Relaxed structures: GaAs0.625Sb0.375/In0.25Al0.125Ga0.625As on In0.125Al0.875As(001)

Each layer is strained to the substrate's lattice, and an alloy is one quasirandom cell.

Bulk GaAs0.625Sb0.375, strained in its (001) plane (GaAs0.625Sb0.375), relaxed in r2SCAN+rVV10:
{"group": "Pm", "cell": {"a": 8.086, "b": 8.086, "c": 11.826, "beta": 90.0}, "sites": [["As", "1a", 0.244, 0, 0.4328], ["As", "1b", 0.2456, 0.5, 0.9424], ["As", "1b", 0.2463, 0.5, 0.4332], ["As", "1b", 0.7548, 0.5, 0.4329], ["As", "2c", 0.0034, 0.2543, 0.1919], ["As", "2c", 0.0058, 0.254, 0.6834], ["As", "2c", 0.4959, 0.2541, 0.192], ["Ga", "1a", 0.0002, 0, 0.08], ["Ga", "1a", 0.0125, 0, 0.5671], ["Ga", "1a", 0.485, 0, 0.5531], ["Ga", "1a", 0.4997, 0, 0.0762], ["Ga", "1b", 0.0013, 0.5, 0.5586], ["Ga", "1b", 0.0113, 0.5, 0.0706], ["Ga", "1b", 0.4873, 0.5, 0.0673], ["Ga", "1b", 0.5005, 0.5, 0.5443], ["Ga", "2c", 0.2394, 0.2632, 0.8151], ["Ga", "2c", 0.2477, 0.2508, 0.3144], ["Ga", "2c", 0.7514, 0.2624, 0.3065], ["Ga", "2c", 0.7626, 0.2499, 0.8051], ["Sb", "1a", 0.2463, 0, 0.942], ["Sb", "1a", 0.7532, 0, 0.434], ["Sb", "1a", 0.7539, 0, 0.9416], ["Sb", "1b", 0.7529, 0.5, 0.9408], ["Sb", "2c", 0.4964, 0.2543, 0.6832]]}

A superlattice of the two layers (4 Al, 41 As, 37 Ga, 7 In and 7 Sb atoms), relaxed in r2SCAN:
96
Lattice="8.0865 0 0 0 8.0865 0 0 0 35.1563" pbc="T T T"
Ga 0.018 4.039 0.848
Ga 0.016 8.085 0.757
Ga 4.027 8.064 0.798
Ga 4.027 4.064 0.879
As 6.081 0.008 2.164
As 2.003 8.074 2.201
As 2.007 4.05 2.289
As 6.08 4.032 2.251
Ga 6.07 1.987 3.644
Ga 1.946 6.096 3.634
Ga 6.137 6.096 3.591
Ga 2.016 1.986 3.653
As 4.045 1.96 5.066
As 8.084 1.983 5.065
Sb 4.052 6.098 5.141
As 8.074 6.114 5.078
Ga 8.082 4.046 6.392
Ga 4.046 3.904 6.511
Ga 8.083 0.013 6.567
Ga 4.046 0.112 6.686
As 1.985 0.053 8.048
As 6.1 0.054 8.052
Sb 1.983 4.014 8.052
Sb 6.102 4.012 8.057
Ga 2.022 6.179 9.498
Ga 6.064 6.179 9.497
Ga 1.912 1.931 9.617
Ga 6.174 1.93 9.618
Sb 4.045 1.974 11.118
As 8.084 1.964 11.124
Sb 4.044 6.121 11.122
Sb 8.085 6.108 11.112
Ga 8.082 3.933 12.565
Ga 8.082 0.097 12.689
Ga 4.047 4.039 12.672
Ga 4.046 0.011 12.801
As 1.986 4.001 14.014
As 6.1 4.009 14.033
As 1.984 0.049 14.138
As 6.101 0.041 14.156
Ga 1.913 6.027 15.396
Ga 6.172 6.028 15.443
Ga 2.019 2.072 15.556
Ga 6.066 2.071 15.568
As 0.024 5.972 16.915
Sb 4.02 5.976 16.892
As 0.004 2.111 16.968
As 4.038 2.126 16.98
Ga 0.018 4.058 18.442
In 0.028 8.064 18.472
In 4.011 0.057 18.556
Al 4.016 3.983 18.563
As 6.099 4.116 19.87
As 1.975 4.02 19.971
As 6.088 7.991 20.076
As 1.992 0.009 20.182
Al 1.974 2.067 21.499
In 6.116 2.069 21.483
Ga 2 6.007 21.467
Ga 6.092 5.999 21.455
As 4.05 5.953 22.831
As 3.952 2.125 22.909
As 0 6.041 22.932
As 0.094 2.023 23.052
Ga 0.013 4.059 24.395
Ga 4.032 4.056 24.368
Ga 0.013 8.054 24.41
In 4.034 8.064 24.371
As 6.062 4.046 25.771
As 2.028 4.06 25.789
As 1.939 8.074 25.918
As 6.151 8.082 25.9
Ga 2.007 2.072 27.245
Ga 6.083 2.07 27.245
Ga 2.009 6.019 27.245
Ga 6.083 6.017 27.245
As 4.044 2.113 28.637
As 4.034 5.974 28.61
As 0.003 2.128 28.673
As 0.015 5.959 28.651
Al 4.027 4.064 30.128
In 4.021 8.069 30.148
Ga 0.017 4.06 30.175
In 0.026 8.073 30.164
As 6.05 4.135 31.528
As 2.039 4.04 31.615
As 6.061 7.985 31.723
As 2.031 0.002 31.814
Al 2.034 2.068 33.12
In 6.044 2.071 33.114
Ga 2.025 6.015 33.121
Ga 6.064 6.008 33.121
As 0.002 6.024 34.538
As 4.043 6.027 34.548
As 0.091 2.056 34.585
As 3.943 2.054 34.64
